Relaxed structures from a DFT study of these cases:
- tetrakis(dimethylamido)hafnium adsorbed on a full inhibitor layer of butanethiol (bound by BuSH → C4H9S* + ½ H2; 5.6 per nm²) on bare Cu(110)
- the reaction [C4H9S]* + Hf(NMe2)4 → NMe2* + [C4H9S]Hf(NMe2)3 (Hf(NMe2)4 = tetrakis(dimethylamido)hafnium) at a full inhibitor layer of butanethiol (bound by BuSH → C4H9S* + ½ H2; 5.6 per nm²) on bare Cu(110)
- the reaction Hf(NMe2)4 → C8H23HfN4* + H* (by C-H scission; Hf(NMe2)4 = tetrakis(dimethylamido)hafnium) at a full inhibitor layer of butanethiol (bound by BuSH → C4H9S* + ½ H2; 5.6 per nm²) on bare Cu(110)
- the reaction Hf(NMe2)4 → Hf(NMe2)3* + NMe2* (Hf(NMe2)4 = tetrakis(dimethylamido)hafnium) at a full inhibitor layer of butanethiol (bound by BuSH → C4H9S* + ½ H2; 5.6 per nm²) on bare Cu(110)
- tetrakis(dimethylamido)hafnium adsorbed on a full inhibitor layer of butanethiol (bound by BuSH → C4H9S* + ½ H2; 5.6 per nm²), less one molecule per cell, on bare Cu(110)
- the reaction Hf(NMe2)4 → C8H23HfN4* + H* (by C-H scission; Hf(NMe2)4 = tetrakis(dimethylamido)hafnium) at a full inhibitor layer of butanethiol (bound by BuSH → C4H9S* + ½ H2; 5.6 per nm²), less one molecule per cell, on bare Cu(110)
- the reaction [C4H9S]* + Hf(NMe2)4 → NMe2* + [C4H9S]Hf(NMe2)3 (Hf(NMe2)4 = tetrakis(dimethylamido)hafnium) at a full inhibitor layer of butanethiol (bound by BuSH → C4H9S* + ½ H2; 5.6 per nm²), less one molecule per cell, on bare Cu(110)
- the reaction Hf(NMe2)4 → Hf(NMe2)3* + NMe2* (Hf(NMe2)4 = tetrakis(dimethylamido)hafnium) at a full inhibitor layer of butanethiol (bound by BuSH → C4H9S* + ½ H2; 5.6 per nm²), less one molecule per cell, on bare Cu(110)

They can include metastable forms and reference structures, such as a clean host or a free molecule. Learned potentials proposed many of the starting structures, and made any amorphous part.

A slab (C20Cu72H45S5), relaxed in r2SCAN+rVV10 with the first 24 atoms held:
142
Lattice="10.07 0 0 0 10.6809 0 0 0 27.5" pbc="T T F"
Cu 1.259 1.78 6
Cu 3.776 1.78 6
Cu 6.294 1.78 6
Cu 8.811 1.78 6
Cu 1.259 5.34 6
Cu 3.776 5.34 6
Cu 6.294 5.34 6
Cu 8.811 5.34 6
Cu 1.259 8.901 6
Cu 3.776 8.901 6
Cu 6.294 8.901 6
Cu 8.811 8.901 6
Cu 0 0 7.259
Cu 2.518 0 7.259
Cu 5.035 0 7.259
Cu 7.552 0 7.259
Cu 0 3.56 7.259
Cu 2.518 3.56 7.259
Cu 5.035 3.56 7.259
Cu 7.552 3.56 7.259
Cu 0 7.121 7.259
Cu 2.518 7.121 7.259
Cu 5.035 7.121 7.259
Cu 7.552 7.121 7.259
Cu 1.257 1.774 8.499
Cu 3.776 1.772 8.499
Cu 6.292 1.778 8.498
Cu 8.814 1.78 8.488
Cu 1.266 5.341 8.484
Cu 6.302 5.339 8.489
Cu 8.807 5.34 8.5
Cu 3.768 5.35 8.503
Cu 1.253 8.901 8.52
Cu 3.778 8.895 8.496
Cu 6.289 8.907 8.503
Cu 8.818 8.904 8.487
Cu 5.032 3.551 9.741
Cu 7.55 0.006 9.755
Cu 0.006 3.55 9.758
Cu 2.523 3.557 9.775
Cu 7.551 3.562 9.802
Cu 2.497 7.115 9.803
Cu 5.04 7.136 9.778
Cu 7.559 7.121 9.769
Cu 10.067 7.129 9.781
Cu 0.004 10.676 9.806
Cu 2.517 10.675 9.758
Cu 5.029 10.677 9.793
Cu 1.292 1.778 11.028
Cu 8.789 1.786 10.973
Cu 1.204 5.322 10.982
Cu 8.85 5.33 11.021
Cu 3.827 5.364 11
Cu 6.264 5.359 10.975
Cu 3.727 8.859 11.002
Cu 6.335 8.893 11.023
Cu 8.787 8.899 11.004
Cu 3.788 1.787 11.076
Cu 6.29 1.786 11.067
Cu 1.27 8.91 11.089
Cu 2.547 0.024 12.167
Cu 7.554 0.029 12.179
Cu 0.006 3.49 12.239
Cu 2.531 3.63 12.236
Cu 5.05 3.556 12.154
Cu 7.588 7.036 12.238
Cu 7.539 3.643 12.339
Cu 2.55 6.948 12.312
Cu 0.029 7.155 12.259
Cu 5.068 7.224 12.299
Cu 5.045 10.625 12.268
Cu 10.065 0.037 12.369
S 9.318 1.894 13.658
S 0.068 8.85 13.741
S 2.341 5.222 13.828
S 7.351 5.414 13.779
S 5.051 8.965 13.793
H 2.434 8.543 14.191
H 4.712 5.116 14.322
H 7.397 8.584 14.294
H 3.622 2.792 14.515
H 9.648 5.044 14.471
H 1.382 1.556 14.727
C 1.583 8.883 14.787
C 6.577 9.077 14.824
C 3.81 4.893 14.897
H 6.826 10.14 14.909
C 8.767 5.479 14.953
H 1.769 9.93 15.048
C 0.415 1.911 15.095
H 8.976 6.538 15.118
H 5.937 3.204 15.307
H 0.54 2.957 15.386
C 3.81 3.449 15.379
H 4.905 0.92 15.54
H 3.767 5.596 15.733
H 1.246 6.988 15.716
H 9.77 0.049 15.889
C 5.125 3.022 16.021
C 1.428 8.023 16.026
H 2.974 3.286 16.07
H 8.276 3.707 16.065
H 6.087 7.401 16.066
C 9.972 1.066 16.244
C 6.361 8.457 16.192
C 8.44 4.774 16.256
H 3.542 7.819 16.303
C 5.109 1.55 16.413
H 9.011 1.464 16.591
H 8.446 8.098 16.553
H 0.547 8.345 16.594
H 7.494 5.164 16.652
H 5.515 8.948 16.686
H 6.066 1.235 16.836
H 5.339 3.647 16.896
H 0.425 4.609 16.884
C 2.668 8.077 16.91
H 1.852 0.635 17.036
C 7.603 8.567 17.07
H 4.332 1.347 17.156
H 2.833 9.108 17.249
H 7.871 9.624 17.185
C 9.541 4.959 17.296
C 0.897 1.029 17.401
H 9.675 6.029 17.491
H 1.099 2.053 17.736
H 2.445 6.108 17.788
C 2.57 7.146 18.11
H 7.15 6.873 18.344
H 0.234 9.835 18.266
H 9.098 3.163 18.429
C 7.411 7.93 18.439
C 0.406 0.189 18.572
C 9.236 4.234 18.6
H 3.465 7.198 18.733
H 1.71 7.399 18.737
H 9.532 0.576 18.965
H 8.318 7.996 19.044
H 6.605 8.42 18.991
H 8.318 4.616 19.054
H 10.043 4.356 19.326
H 1.129 0.18 19.39

A slab (C28Cu72H69HfN4S5), relaxed in r2SCAN+rVV10 with the first 24 atoms held:
179
Lattice="10.07 0 0 0 10.6809 0 0 0 32.5" pbc="T T F"
Cu 1.259 1.78 6
Cu 3.776 1.78 6
Cu 6.294 1.78 6
Cu 8.811 1.78 6
Cu 1.259 5.34 6
Cu 3.776 5.34 6
Cu 6.294 5.34 6
Cu 8.811 5.34 6
Cu 1.259 8.901 6
Cu 3.776 8.901 6
Cu 6.294 8.901 6
Cu 8.811 8.901 6
Cu 0 0 7.259
Cu 2.518 0 7.259
Cu 5.035 0 7.259
Cu 7.552 0 7.259
Cu 0 3.56 7.259
Cu 2.518 3.56 7.259
Cu 5.035 3.56 7.259
Cu 7.552 3.56 7.259
Cu 0 7.121 7.259
Cu 2.518 7.121 7.259
Cu 5.035 7.121 7.259
Cu 7.552 7.121 7.259
Cu 1.257 1.771 8.514
Cu 3.778 1.773 8.487
Cu 6.285 1.773 8.494
Cu 8.82 1.784 8.487
Cu 1.262 5.346 8.487
Cu 3.767 5.343 8.501
Cu 6.304 5.341 8.482
Cu 8.808 5.351 8.503
Cu 1.256 8.903 8.508
Cu 3.778 8.899 8.536
Cu 6.292 8.901 8.499
Cu 8.815 8.902 8.493
Cu 7.553 0 9.735
Cu 5.037 7.131 9.746
Cu 0.001 0.002 9.819
Cu 5.037 3.544 9.755
Cu 0.005 3.564 9.777
Cu 2.495 3.566 9.777
Cu 7.565 3.572 9.771
Cu 0.005 7.139 9.774
Cu 2.521 7.132 9.797
Cu 7.545 7.121 9.796
Cu 2.522 10.661 9.767
Cu 5.027 10.665 9.807
Cu 3.721 1.819 10.968
Cu 6.343 1.809 10.986
Cu 8.791 1.787 11.003
Cu 3.818 5.298 10.987
Cu 6.248 5.315 10.976
Cu 1.229 5.376 11.006
Cu 8.871 5.35 11.02
Cu 8.782 8.903 10.996
Cu 1.265 1.775 11.053
Cu 1.28 8.915 11.051
Cu 6.296 8.908 11.076
Cu 3.782 8.905 11.184
Cu 7.543 10.675 12.143
Cu 2.522 0.039 12.178
Cu 5.067 7.107 12.187
Cu 0.016 7.197 12.248
Cu 5.023 0.139 12.276
Cu 5.056 3.432 12.261
Cu 0.037 3.503 12.25
Cu 2.532 3.674 12.274
Cu 7.584 3.668 12.253
Cu 2.569 7.018 12.325
Cu 7.545 7.034 12.273
Cu 10.064 10.676 12.41
H 3.831 8.091 12.796
S 4.931 1.781 13.85
S 0.023 1.874 13.808
S 7.535 5.351 13.805
S 9.675 8.811 13.781
S 2.427 5.335 13.852
H 7.24 1.088 14.074
H 4.818 5.086 14.145
H 9.799 4.72 14.377
H 2.253 1.256 14.58
C 6.554 1.683 14.694
H 6.977 2.691 14.732
C 4.004 5.422 14.794
C 9.053 5.368 14.844
H 9.443 6.387 14.823
H 1.595 7.924 14.834
H 4.801 9.039 14.834
H 1.857 2.935 14.921
C 1.467 1.916 14.959
H 4.176 6.482 15.009
H 1.504 9.686 14.98
C 0.927 8.76 15.066
H 6.572 7.223 15.556
H 7.025 8.919 15.746
H 3.724 3.563 15.813
C 4.454 8.867 15.852
H 5.955 0.108 16.018
H 8.448 0.325 15.977
C 6.456 1.079 16.08
H 6.057 4.179 16.068
C 3.973 4.598 16.067
H 3.437 9.131 16.104
H 8.318 3.904 16.218
C 8.768 4.902 16.258
C 6.604 8.055 16.27
H 0.738 0.505 16.415
C 1.049 1.552 16.372
H 9.808 7.685 16.493
C 0.327 8.607 16.452
H 8.321 1.929 16.621
H 0.165 2.135 16.633
H 0.716 4.259 16.608
H 9.69 9.421 16.645
C 7.854 0.943 16.66
H 5.827 1.712 16.713
H 3.183 4.968 16.73
H 8.023 5.552 16.728
C 5.33 4.606 16.761
N 5.251 8.359 16.769
H 5.655 5.645 16.906
C 10.018 4.839 17.128
H 7.268 7.796 17.094
H 3.051 1.32 17.158
H 0.37 5.843 17.246
H 2.093 7.778 17.343
C 2.115 1.828 17.427
H 2.344 2.897 17.418
H 1.953 9.523 17.523
C 1.379 8.589 17.556
H 4.823 2.924 18.038
C 7.949 0.407 18.077
C 5.372 3.866 18.094
H 7.517 10.086 18.17
H 5.291 0.105 18.436
H 8.994 0.341 18.39
H 9.222 3.269 18.387
H 6.401 3.633 18.386
H 2.313 6.066 18.418
C 9.722 4.236 18.494
H 7.436 1.061 18.787
C 1.651 1.424 18.825
H 6.776 6.094 18.831
H 4.928 4.463 18.892
Hf 4.846 8.053 18.917
C 0.774 8.415 18.938
H 1.734 0.347 18.985
H 0.609 1.701 18.979
H 8.312 6.941 19.012
H 0.263 7.453 19.019
H 0.557 4.077 19.081
H 9.056 4.876 19.075
H 0.039 9.199 19.13
H 4.04 1.037 19.244
C 4.781 0.249 19.394
H 2.875 4.686 19.36
C 2.668 5.766 19.403
C 7.353 6.742 19.505
H 2.231 1.922 19.607
H 1.53 8.457 19.723
N 3.839 6.516 19.807
N 6.636 7.963 19.805
N 4.169 9.692 19.845
H 5.523 0.622 20.115
H 1.843 5.91 20.115
H 7.552 6.155 20.415
H 8.289 9.085 20.486
C 7.29 8.765 20.81
H 6.704 9.657 21.027
H 4.48 4.98 21.12
C 4.264 6.06 21.124
C 3.501 9.831 21.12
H 2.661 10.536 21.066
H 5.157 6.589 21.459
H 3.116 8.866 21.454
H 7.416 8.201 21.747
H 3.472 6.225 21.87
H 4.193 10.207 21.888

A slab (C28Cu72H69HfN4S5), relaxed in r2SCAN+rVV10 with the first 24 atoms held:
179
Lattice="10.07 0 0 0 10.6809 0 0 0 32.5" pbc="T T F"
Cu 1.259 1.78 6
Cu 3.776 1.78 6
Cu 6.294 1.78 6
Cu 8.811 1.78 6
Cu 1.259 5.34 6
Cu 3.776 5.34 6
Cu 6.294 5.34 6
Cu 8.811 5.34 6
Cu 1.259 8.901 6
Cu 3.776 8.901 6
Cu 6.294 8.901 6
Cu 8.811 8.901 6
Cu 0 0 7.259
Cu 2.518 0 7.259
Cu 5.035 0 7.259
Cu 7.552 0 7.259
Cu 0 3.56 7.259
Cu 2.518 3.56 7.259
Cu 5.035 3.56 7.259
Cu 7.552 3.56 7.259
Cu 0 7.121 7.259
Cu 2.518 7.121 7.259
Cu 5.035 7.121 7.259
Cu 7.552 7.121 7.259
Cu 1.256 1.768 8.513
Cu 3.779 1.774 8.488
Cu 6.286 1.772 8.499
Cu 8.819 1.783 8.488
Cu 1.263 5.345 8.478
Cu 3.769 5.342 8.504
Cu 6.303 5.341 8.481
Cu 8.808 5.348 8.494
Cu 1.257 8.906 8.508
Cu 3.778 8.9 8.537
Cu 6.291 8.903 8.502
Cu 8.813 8.903 8.494
Cu 7.555 0.002 9.745
Cu 5.035 7.132 9.748
Cu 10.065 0.003 9.816
Cu 5.037 3.543 9.769
Cu 0.006 3.558 9.776
Cu 2.498 3.562 9.768
Cu 7.562 3.57 9.767
Cu 0.006 7.14 9.761
Cu 2.521 7.134 9.797
Cu 7.547 7.12 9.801
Cu 2.522 10.666 9.769
Cu 5.027 10.669 9.811
Cu 3.725 1.822 10.977
Cu 6.337 1.815 11.001
Cu 8.783 1.801 11.011
Cu 3.817 5.301 10.996
Cu 6.244 5.322 10.964
Cu 8.867 5.344 10.997
Cu 1.231 5.371 10.974
Cu 1.28 8.917 11.049
Cu 8.781 8.891 10.999
Cu 1.257 1.779 11.053
Cu 6.302 8.901 11.073
Cu 3.792 8.914 11.181
Cu 2.531 0.044 12.176
Cu 7.542 0.001 12.151
Cu 0.036 7.148 12.231
Cu 5.067 7.103 12.2
Cu 5.051 0.136 12.287
Cu 5.046 3.441 12.304
Cu 0.012 3.526 12.27
Cu 2.525 3.671 12.25
Cu 7.561 3.692 12.251
Cu 2.591 7.044 12.327
Cu 7.546 6.997 12.299
Cu 10.056 10.679 12.387
H 3.839 8.132 12.779
S 9.621 8.763 13.69
S 10.068 1.855 13.796
S 7.244 5.314 13.825
S 2.185 5.351 13.763
S 4.966 1.746 13.873
H 7.349 2.007 14.276
H 2.336 2.308 14.273
H 9.595 5.409 14.411
H 1.705 9.246 14.702
C 1.523 1.833 14.828
C 6.505 1.655 14.876
H 4.086 4.449 14.945
H 4.912 6.69 14.909
H 1.807 0.786 14.976
C 8.681 5.18 14.965
H 6.683 0.596 15.091
C 0.778 8.791 15.066
C 3.358 5.233 15.176
H 8.735 4.127 15.256
H 1 7.752 15.324
H 3.416 7.371 15.539
C 4.08 6.501 15.595
H 6.306 3.527 15.891
H 8.559 7.12 15.855
H 9.925 10.541 15.892
H 1.054 3.582 15.958
H 2.738 4.881 16.004
C 1.303 2.534 16.155
C 6.378 2.464 16.154
C 8.552 6.074 16.183
H 6.457 8.6 16.23
C 0.17 9.546 16.23
H 4.78 10.453 16.444
H 8.488 2.377 16.545
H 9.326 9.028 16.527
H 3.387 2.855 16.564
H 0.432 2.101 16.658
H 5.448 2.199 16.67
H 7.579 5.905 16.663
H 0.565 6.066 16.705
H 7.42 9.928 16.897
C 4.58 6.318 17.034
C 7.554 2.242 17.098
C 2.515 2.441 17.075
H 2.002 10.183 17.142
H 2.748 1.387 17.249
H 4.871 5.268 17.176
C 9.68 5.813 17.18
H 5.487 6.904 17.2
C 6.82 9.053 17.159
H 7.554 1.201 17.444
H 9.727 4.738 17.387
C 1.082 9.672 17.439
C 4.766 10.183 17.497
H 7.467 8.331 17.661
H 2.552 6.287 17.815
H 1.385 8.676 17.777
H 7.54 4.217 17.96
N 5.716 9.431 18.035
C 3.526 6.716 18.062
H 3.401 7.802 18.073
H 3.944 10.498 18.127
H 0.054 0.723 18.242
C 7.509 3.18 18.293
H 2.065 4.2 18.264
H 9.51 7.645 18.342
C 2.302 3.143 18.409
C 9.532 6.565 18.496
C 0.394 10.419 18.573
H 6.582 3.048 18.861
H 9.58 9.872 18.917
H 1.471 2.696 18.963
H 8.349 3.024 18.976
H 3.194 3.088 19.039
H 8.606 6.282 19.006
H 6.229 5.682 19.065
H 3.782 6.387 19.072
H 0.291 6.349 19.176
H 1.051 10.567 19.433
H 6.777 0.92 19.82
C 6.142 5.635 20.15
Hf 5.797 8.867 20.086
H 8.496 0.88 20.186
H 5.29 4.977 20.387
H 2.926 0.7 20.47
H 7.047 5.149 20.541
C 7.507 0.603 20.572
H 4.659 0.986 20.642
N 5.966 6.954 20.701
H 2.057 9.05 20.799
N 4.085 9.65 20.836
N 7.413 9.857 20.81
C 3.827 0.383 21.015
H 3.207 7.775 21.21
C 2.991 8.839 21.337
H 9.446 9.612 21.314
H 7.328 1.191 21.486
C 8.445 9.387 21.708
H 8.376 8.306 21.841
H 3.677 0.64 22.074
C 5.852 6.934 22.151
H 2.804 9.025 22.406
H 4.989 6.34 22.485
H 6.753 6.52 22.626
H 5.717 7.95 22.551
H 8.373 9.862 22.699

A slab (C28Cu72H69HfN4S5, net moment 0.6 μB), relaxed in r2SCAN+rVV10 with the first 24 atoms held:
179
Lattice="10.07 0 0 0 10.6809 0 0 0 32.5" pbc="T T F"
Cu 1.259 1.78 6
Cu 3.776 1.78 6
Cu 6.294 1.78 6
Cu 8.811 1.78 6
Cu 1.259 5.34 6
Cu 3.776 5.34 6
Cu 6.294 5.34 6
Cu 8.811 5.34 6
Cu 1.259 8.901 6
Cu 3.776 8.901 6
Cu 6.294 8.901 6
Cu 8.811 8.901 6
Cu 0 0 7.259
Cu 2.518 0 7.259
Cu 5.035 0 7.259
Cu 7.552 0 7.259
Cu 0 3.56 7.259
Cu 2.518 3.56 7.259
Cu 5.035 3.56 7.259
Cu 7.552 3.56 7.259
Cu 0 7.121 7.259
Cu 2.518 7.121 7.259
Cu 5.035 7.121 7.259
Cu 7.552 7.121 7.259
Cu 1.257 1.771 8.516
Cu 3.778 1.773 8.488
Cu 6.285 1.772 8.495
Cu 8.82 1.783 8.487
Cu 1.262 5.345 8.487
Cu 3.767 5.342 8.5
Cu 6.304 5.34 8.481
Cu 8.808 5.35 8.505
Cu 1.256 8.903 8.508
Cu 3.778 8.899 8.536
Cu 6.292 8.901 8.498
Cu 8.816 8.903 8.493
Cu 7.553 0.001 9.737
Cu 5.038 7.13 9.744
Cu 0.002 0.003 9.82
Cu 5.037 3.544 9.755
Cu 0.005 3.563 9.778
Cu 2.495 3.564 9.779
Cu 7.565 3.571 9.771
Cu 0.005 7.137 9.774
Cu 2.52 7.131 9.796
Cu 7.546 7.122 9.795
Cu 2.522 10.662 9.769
Cu 5.027 10.665 9.804
Cu 3.721 1.818 10.969
Cu 6.342 1.808 10.989
Cu 8.792 1.786 11.004
Cu 3.818 5.298 10.986
Cu 6.25 5.317 10.973
Cu 8.869 5.349 11.022
Cu 1.23 5.375 11.005
Cu 8.783 8.903 10.995
Cu 1.265 1.775 11.06
Cu 1.28 8.913 11.051
Cu 6.296 8.908 11.073
Cu 3.782 8.903 11.18
Cu 7.545 10.675 12.145
Cu 2.524 0.035 12.181
Cu 5.067 7.105 12.187
Cu 0.019 7.194 12.249
Cu 5.023 0.134 12.272
Cu 5.058 3.44 12.26
Cu 0.039 3.507 12.252
Cu 2.535 3.678 12.28
Cu 7.585 3.665 12.253
Cu 2.57 7.016 12.328
Cu 7.546 7.038 12.274
Cu 10.066 10.67 12.41
H 3.83 8.098 12.781
S 4.924 1.782 13.833
S 0.027 1.869 13.797
S 7.526 5.35 13.792
S 9.669 8.807 13.772
S 2.428 5.336 13.859
H 7.218 1.051 14.095
H 4.818 5.096 14.17
H 9.8 4.742 14.359
H 2.243 1.231 14.598
C 6.537 1.669 14.699
H 6.976 2.67 14.726
C 3.998 5.425 14.815
C 9.044 5.372 14.834
H 9.417 6.398 14.824
H 1.858 2.915 14.932
H 1.563 7.906 14.861
H 4.755 8.97 14.926
C 1.458 1.9 14.966
H 4.16 6.484 15.041
H 1.485 9.667 15.004
C 0.899 8.747 15.083
H 6.523 7.26 15.612
H 3.708 3.561 15.83
H 7.027 8.925 15.912
H 5.891 0.123 16.039
H 8.393 0.308 16.015
C 4.417 8.85 15.953
C 6.409 1.086 16.091
H 6.042 4.152 16.093
C 3.962 4.594 16.084
H 8.328 3.885 16.193
C 8.766 4.888 16.242
H 3.414 9.152 16.211
H 0.683 0.497 16.403
C 1.011 1.539 16.37
C 6.573 8.043 16.377
H 9.748 7.684 16.495
C 0.276 8.601 16.46
H 0.13 2.134 16.614
H 0.711 4.239 16.594
H 9.643 9.42 16.643
C 7.799 0.935 16.689
H 5.786 1.741 16.706
H 8.28 1.915 16.658
H 3.174 4.967 16.749
H 8.013 5.526 16.719
C 5.319 4.598 16.78
H 5.652 5.634 16.913
N 5.232 8.359 16.893
C 10.02 4.835 17.106
H 2.988 1.261 17.208
H 0.378 5.838 17.201
H 7.231 7.712 17.181
C 2.058 1.793 17.45
H 2.31 2.857 17.447
H 2.037 7.77 17.36
C 1.319 8.576 17.573
H 1.89 9.51 17.552
C 7.865 0.399 18.108
H 4.796 2.936 18.081
C 5.351 3.876 18.123
H 7.395 10.096 18.2
H 8.904 0.295 18.429
H 9.203 3.303 18.401
H 6.378 3.641 18.42
H 2.319 6.05 18.443
H 5.176 0.237 18.501
C 9.724 4.261 18.485
H 7.372 1.073 18.813
C 1.546 1.395 18.834
H 0.498 1.673 18.95
H 4.91 4.488 18.911
H 6.737 6.107 18.947
H 1.624 0.32 19.002
H 0.212 7.418 19.026
Hf 4.836 8.096 19.003
C 0.707 8.389 18.95
H 0.561 4.094 19.066
H 9.077 4.926 19.059
H 8.288 6.927 19.139
H 10.028 9.16 19.142
H 3.95 1.115 19.408
H 2.881 4.695 19.423
C 2.655 5.772 19.442
C 4.709 0.333 19.484
H 2.096 1.896 19.634
C 7.319 6.748 19.623
H 1.46 8.439 19.738
N 3.799 6.552 19.859
N 6.622 7.985 19.904
N 4.135 9.749 19.908
H 1.81 5.911 20.131
H 5.477 0.689 20.188
H 7.499 6.162 20.538
H 8.292 9.087 20.58
C 7.283 8.792 20.899
H 6.712 9.7 21.093
H 2.592 10.538 21.122
H 4.49 5.066 21.207
C 4.204 6.129 21.193
C 3.449 9.854 21.178
H 3.084 8.877 21.497
H 5.054 6.712 21.554
H 7.39 8.245 21.849
H 3.38 6.25 21.912
H 4.122 10.238 21.96

A slab (C18Cu72H42NS4), relaxed in r2SCAN+rVV10 with the first 24 atoms held:
137
Lattice="10.07 0 0 0 10.6809 0 0 0 32.5" pbc="T T F"
Cu 1.259 1.78 6
Cu 3.776 1.78 6
Cu 6.294 1.78 6
Cu 8.811 1.78 6
Cu 1.259 5.34 6
Cu 3.776 5.34 6
Cu 6.294 5.34 6
Cu 8.811 5.34 6
Cu 1.259 8.901 6
Cu 3.776 8.901 6
Cu 6.294 8.901 6
Cu 8.811 8.901 6
Cu 0 0 7.259
Cu 2.518 0 7.259
Cu 5.035 0 7.259
Cu 7.552 0 7.259
Cu 0 3.56 7.259
Cu 2.518 3.56 7.259
Cu 5.035 3.56 7.259
Cu 7.552 3.56 7.259
Cu 0 7.121 7.259
Cu 2.518 7.121 7.259
Cu 5.035 7.121 7.259
Cu 7.552 7.121 7.259
Cu 1.25 1.786 8.507
Cu 3.777 1.78 8.497
Cu 6.292 1.777 8.495
Cu 8.819 1.786 8.515
Cu 1.256 5.325 8.493
Cu 3.77 5.334 8.496
Cu 6.304 5.331 8.484
Cu 8.812 5.323 8.516
Cu 1.253 8.907 8.492
Cu 3.782 8.909 8.482
Cu 6.29 8.911 8.506
Cu 8.816 8.91 8.483
Cu 2.519 0.022 9.75
Cu 5.034 3.542 9.746
Cu 0.001 0.014 9.798
Cu 5.036 0.008 9.795
Cu 7.551 0.027 9.762
Cu 0.001 3.542 9.833
Cu 2.502 3.546 9.783
Cu 7.565 3.54 9.789
Cu 2.516 7.109 9.757
Cu 5.036 7.133 9.765
Cu 7.548 7.114 9.761
Cu 10.062 7.12 9.768
Cu 8.839 5.338 11.025
Cu 1.206 5.357 10.972
Cu 3.805 5.354 10.996
Cu 6.244 5.364 10.964
Cu 1.304 8.889 10.987
Cu 3.739 8.881 10.956
Cu 6.336 8.897 11.022
Cu 8.765 8.894 10.963
Cu 1.25 1.792 11.092
Cu 3.775 1.782 11.081
Cu 6.295 1.769 11.087
Cu 8.837 1.813 11.105
Cu 2.534 0.006 12.166
Cu 7.598 0.034 12.203
Cu 2.514 3.625 12.225
Cu 5.029 3.551 12.159
Cu 7.504 3.617 12.233
Cu 7.56 7.04 12.248
Cu 0.009 7.25 12.228
Cu 2.532 7.029 12.254
Cu 5.042 7.218 12.267
Cu 0.039 10.588 12.274
Cu 5.055 10.599 12.283
S 2.351 5.298 13.714
S 7.496 5.302 13.714
S 4.768 8.902 13.768
S 9.933 8.807 13.903
H 9.818 5.799 14.154
H 4.694 4.989 14.286
Cu 8.858 10.646 14.37
H 4.256 2.424 14.522
H 2.52 2.629 14.541
H 9.408 4.157 14.618
H 7.036 8.72 14.61
H 6.174 1.219 14.7
C 9.066 5.194 14.665
H 2.09 9.368 14.659
C 3.776 5.122 14.87
H 1.641 7.703 15.016
H 6.817 2.816 15.1
C 1.293 8.739 15.061
C 6.068 8.93 15.074
C 3.405 2.612 15.191
C 6.803 1.755 15.416
H 3.856 6.077 15.392
H 6.089 9.955 15.448
N 8.117 1.184 15.482
H 3.167 0.513 15.644
C 3.576 3.973 15.849
H 6.005 6.94 15.888
C 8.869 5.673 16.089
H 8.549 6.721 16.068
C 3.257 1.464 16.176
C 5.778 7.963 16.208
H 10.004 1.633 16.297
H 8.88 3 16.263
H 6.31 1.729 16.404
C 8.954 1.913 16.403
H 4.457 3.951 16.505
H 2.712 4.185 16.489
H 0.864 6.137 16.467
H 4.71 7.991 16.452
C 0.914 9.142 16.473
H 0.623 10.199 16.486
H 8.054 5.108 16.559
H 4.118 1.391 16.845
H 2.366 1.591 16.797
H 0.03 8.578 16.793
H 0.417 4.501 16.884
C 0.069 5.539 16.925
H 2.96 9.408 17.086
H 7.644 8.362 17.213
H 8.658 1.71 17.448
H 2.288 7.841 17.497
C 6.577 8.316 17.46
C 2.057 8.913 17.458
H 6.303 9.327 17.781
H 6.631 6.315 18.292
C 9.927 5.955 18.374
H 9.548 6.978 18.438
C 6.339 7.325 18.59
H 1.539 10.504 18.833
H 9.196 5.307 18.862
H 0.785 5.906 18.948
H 5.281 7.295 18.862
C 1.726 9.428 18.852
H 0.831 8.943 19.248
H 6.908 7.586 19.484
H 2.544 9.243 19.551

A molecule (C10H27HfN3S), relaxed in r2SCAN+rVV10:
42
C10H27HfN3S
C -2.211 2.78 -2.685
C -0.765 2.308 -2.676
C -0.652 0.79 -2.689
C 0.778 0.268 -2.7
S 1.774 0.706 -1.213
H -2.735 2.435 -3.58
H -2.755 2.392 -1.82
H -2.28 3.869 -2.658
H -0.246 2.693 -1.794
H -0.234 2.714 -3.545
H -1.187 0.388 -1.819
H -1.162 0.398 -3.579
H 1.323 0.692 -3.547
H 0.794 -0.816 -2.821
Hf 0.686 -0.431 0.686
C -0.336 -2.782 -0.756
N 0.477 -2.415 0.387
C 1.054 -3.566 1.043
H -1.175 -3.43 -0.467
H -0.768 -1.891 -1.231
H 0.246 -3.31 -1.525
H 1.655 -3.255 1.9
H 1.7 -4.141 0.364
H 0.276 -4.25 1.41
C 3.201 -0.625 2.115
N 1.877 -0.046 2.255
C 1.72 0.707 3.477
H 3.427 -1.33 2.928
H 3.983 0.146 2.105
H 3.287 -1.175 1.168
H 0.713 1.121 3.541
H 1.882 0.075 4.362
H 2.437 1.537 3.533
C -1.165 1.797 1.208
N -1.144 0.361 0.998
C -2.47 -0.209 0.965
H -0.149 2.209 1.187
H -1.738 2.315 0.425
H -1.611 2.059 2.178
H -3.076 0.224 0.154
H -2.419 -1.288 0.813
H -3.011 -0.027 1.904
